Relaxed structures from a DFT study of the Σ3 (112)[1-10] symmetric tilt grain boundary in fcc Ag

They can include metastable forms and reference structures, such as a clean host or a free molecule. Learned potentials proposed many of the starting structures, and made any amorphous part.

One form of the boundary (Ag30), relaxed in r2SCAN:
{"group": "Pmma", "cell": {"a": 25.067, "b": 2.903, "c": 7.11}, "sites": [["Ag", "2c", 0, 0, 0.5], ["Ag", "2e", 0.25, 0, 0.0085], ["Ag", "2f", 0.25, 0.5, 0.3586], ["Ag", "4i", 0.0446, 0, 0.868], ["Ag", "4i", 0.1536, 0, 0.2829], ["Ag", "4i", 0.1951, 0, 0.6534], ["Ag", "4j", 0.0548, 0.5, 0.2086], ["Ag", "4j", 0.098, 0.5, 0.5764], ["Ag", "4j", 0.1454, 0.5, 0.9456]]}

One form of the boundary (Ag34), relaxed in r2SCAN:
{"group": "Pmc2_1", "cell": {"a": 2.903, "b": 7.11, "c": 28.774}, "sites": [["Ag", "2a", 0, 0.0126, 0.9174], ["Ag", "2a", 0, 0.0734, 0.0821], ["Ag", "2a", 0, 0.0793, 0.2524], ["Ag", "2a", 0, 0.2572, 0.6922], ["Ag", "2a", 0, 0.2772, 0.5115], ["Ag", "2a", 0, 0.3766, 0.962], ["Ag", "2a", 0, 0.4106, 0.1379], ["Ag", "2a", 0, 0.4176, 0.3179], ["Ag", "2b", 0.5, 0.0602, 0.9991], ["Ag", "2b", 0.5, 0.0745, 0.3367], ["Ag", "2b", 0.5, 0.0771, 0.1669], ["Ag", "2b", 0.5, 0.2561, 0.7794], ["Ag", "2b", 0.5, 0.2606, 0.6034], ["Ag", "2b", 0.5, 0.3137, 0.875], ["Ag", "2b", 0.5, 0.3281, 0.4166], ["Ag", "2b", 0.5, 0.4055, 0.0499], ["Ag", "2b", 0.5, 0.4113, 0.2265]]}

One form of the boundary (Ag34), relaxed in r2SCAN:
{"group": "Pmc2_1", "cell": {"a": 2.903, "b": 7.11, "c": 28.777}, "sites": [["Ag", "2a", 0, 0.0895, 0.6927], ["Ag", "2a", 0, 0.0947, 0.5161], ["Ag", "2a", 0, 0.1732, 0.883], ["Ag", "2a", 0, 0.1849, 0.3411], ["Ag", "2a", 0, 0.2389, 0.0697], ["Ag", "2a", 0, 0.2431, 0.2456], ["Ag", "2a", 0, 0.4236, 0.633], ["Ag", "2a", 0, 0.4262, 0.8029], ["Ag", "2a", 0, 0.4397, 0.4652], ["Ag", "2b", 0.5, 0.0834, 0.784], ["Ag", "2b", 0.5, 0.09, 0.604], ["Ag", "2b", 0.5, 0.1226, 0.4282], ["Ag", "2b", 0.5, 0.223, 0.9778], ["Ag", "2b", 0.5, 0.2421, 0.1584], ["Ag", "2b", 0.5, 0.4215, 0.7185], ["Ag", "2b", 0.5, 0.4271, 0.5482], ["Ag", "2b", 0.5, 0.4861, 0.3834]]}

One form of the boundary (Ag32), relaxed in r2SCAN:
{"group": "Pmn2_1", "cell": {"a": 2.903, "b": 7.11, "c": 27.283}, "sites": [["Ag", "2a", 0, 0.0868, 0.4986], ["Ag", "2a", 0, 0.0874, 0.3151], ["Ag", "2a", 0, 0.2464, 0.9666], ["Ag", "2a", 0, 0.2494, 0.7829], ["Ag", "2a", 0, 0.256, 0.1494], ["Ag", "2a", 0, 0.4199, 0.4353], ["Ag", "2a", 0, 0.4212, 0.618], ["Ag", "2a", 0, 0.4245, 0.2474], ["Ag", "2a", 0, 0.5794, 0.8423], ["Ag", "2a", 0, 0.5801, 0.0271], ["Ag", "2a", 0, 0.7529, 0.3748], ["Ag", "2a", 0, 0.756, 0.5583], ["Ag", "2a", 0, 0.7682, 0.1913], ["Ag", "2a", 0, 0.9126, 0.9062], ["Ag", "2a", 0, 0.913, 0.7253], ["Ag", "2a", 0, 0.9149, 0.0926]]}

One form of the boundary (Ag32), relaxed in r2SCAN:
{"group": "Pmn2_1", "cell": {"a": 2.903, "b": 7.11, "c": 27.282}, "sites": [["Ag", "2a", 0, 0.0819, 0.7221], ["Ag", "2a", 0, 0.084, 0.3537], ["Ag", "2a", 0, 0.0848, 0.5352], ["Ag", "2a", 0, 0.2362, 0.8206], ["Ag", "2a", 0, 0.2462, 0.1874], ["Ag", "2a", 0, 0.2494, 0.0038], ["Ag", "2a", 0, 0.4174, 0.6558], ["Ag", "2a", 0, 0.418, 0.4715], ["Ag", "2a", 0, 0.579, 0.8769], ["Ag", "2a", 0, 0.5815, 0.2463], ["Ag", "2a", 0, 0.5827, 0.0642], ["Ag", "2a", 0, 0.7399, 0.7786], ["Ag", "2a", 0, 0.7482, 0.412], ["Ag", "2a", 0, 0.7513, 0.5956], ["Ag", "2a", 0, 0.9152, 0.9438], ["Ag", "2a", 0, 0.9158, 0.1278]]}

The cleaved cell (Ag34), relaxed in r2SCAN:
34
Lattice="2.9027 0 0 0 7.1102 0 0 0 41.7713" pbc="T T F"
Ag 2.9 6.648 7.068
Ag 1.449 1.875 7.792
Ag 2.9 4.214 8.548
Ag 1.449 6.572 9.48
Ag 2.9 1.878 10.296
Ag 1.449 4.243 11.124
Ag 2.9 6.624 11.965
Ag 1.449 1.881 12.807
Ag 2.9 4.248 13.633
Ag 1.449 6.618 14.473
Ag 2.9 1.877 15.329
Ag 1.449 4.242 16.149
Ag 2.9 6.617 16.983
Ag 1.449 1.871 17.858
Ag 2.9 4.242 18.635
Ag 1.449 6.634 19.492
Ag 2.9 1.85 20.439
Ag 1.449 4.241 21.098
Ag 2.9 6.519 21.986
Ag 2.9 2.951 23.129
Ag 1.449 0.674 24.028
Ag 2.9 5.383 24.669
Ag 1.449 3.054 25.622
Ag 2.9 0.662 26.487
Ag 1.449 5.401 27.256
Ag 2.9 3.037 28.141
Ag 1.449 0.659 28.976
Ag 2.9 5.399 29.792
Ag 1.449 3.018 30.652
Ag 2.9 0.65 31.479
Ag 1.449 5.342 32.288
Ag 2.9 2.985 33.229
Ag 1.449 0.641 33.982
Ag 2.9 5.41 34.703

The cleaved cell (Ag34), relaxed in r2SCAN:
34
Lattice="2.9027 0 0 0 7.1102 0 0 0 41.7713" pbc="T T F"
Ag 2.9 6.955 7.08
Ag 2.9 4.353 8.069
Ag 2.9 1.779 9.09
Ag 1.449 6.435 9.448
Ag 1.449 3.802 10.515
Ag 1.449 1.193 11.609
Ag 2.9 5.861 11.917
Ag 2.9 3.251 12.996
Ag 2.9 0.634 14.09
Ag 1.449 5.302 14.411
Ag 1.449 2.698 15.474
Ag 1.449 0.077 16.569
Ag 2.9 4.737 16.932
Ag 2.9 2.153 17.932
Ag 2.9 6.62 19.012
Ag 1.449 4.144 19.571
Ag 2.9 1.826 20.676
Ag 1.449 6.546 21.456
Ag 2.9 4.194 22.2
Ag 1.449 1.821 23.147
Ag 2.9 6.549 23.95
Ag 1.449 4.186 24.755
Ag 2.9 1.817 25.632
Ag 1.449 6.555 26.455
Ag 2.9 4.187 27.284
Ag 1.449 1.819 28.141
Ag 2.9 6.557 28.964
Ag 1.449 4.186 29.798
Ag 2.9 1.806 30.646
Ag 1.449 6.551 31.468
Ag 2.9 4.137 32.283
Ag 1.449 1.781 33.217
Ag 2.9 6.549 33.966
Ag 1.449 4.212 34.692

The cleaved cell (Ag34), relaxed in r2SCAN under constraints:
34
Lattice="2.9027 0 0 0 7.1102 0 0 0 41.7713" pbc="T T F"
Ag 0.001 6.596 7.163
Ag 1.452 1.824 7.872
Ag 0.001 4.164 8.634
Ag 1.452 6.52 9.572
Ag 0.001 1.823 10.368
Ag 1.452 4.186 11.206
Ag 0.001 6.563 12.058
Ag 1.452 1.824 12.866
Ag 0.001 4.194 13.724
Ag 1.452 6.554 14.572
Ag 0.001 1.82 15.356
Ag 1.452 4.188 16.26
Ag 0.001 6.559 17.096
Ag 1.452 1.826 17.824
Ag 0.001 4.183 18.81
Ag 1.452 6.544 19.555
Ag 0.001 1.818 20.333
Ag 1.452 4.139 21.439
Ag 0.001 6.578 21.982
Ag 0.001 2.228 23.082
Ag 1.452 0.088 24.304
Ag 0.001 4.775 24.28
Ag 1.452 2.677 25.586
Ag 0.001 0.428 26.655
Ag 1.452 5.139 27.007
Ag 0.001 2.885 28.116
Ag 1.452 0.524 29.043
Ag 0.001 5.259 29.653
Ag 1.452 2.911 30.621
Ag 0.001 0.544 31.489
Ag 1.452 5.25 32.188
Ag 0.001 2.903 33.184
Ag 1.452 0.571 33.968
Ag 0.001 5.334 34.608
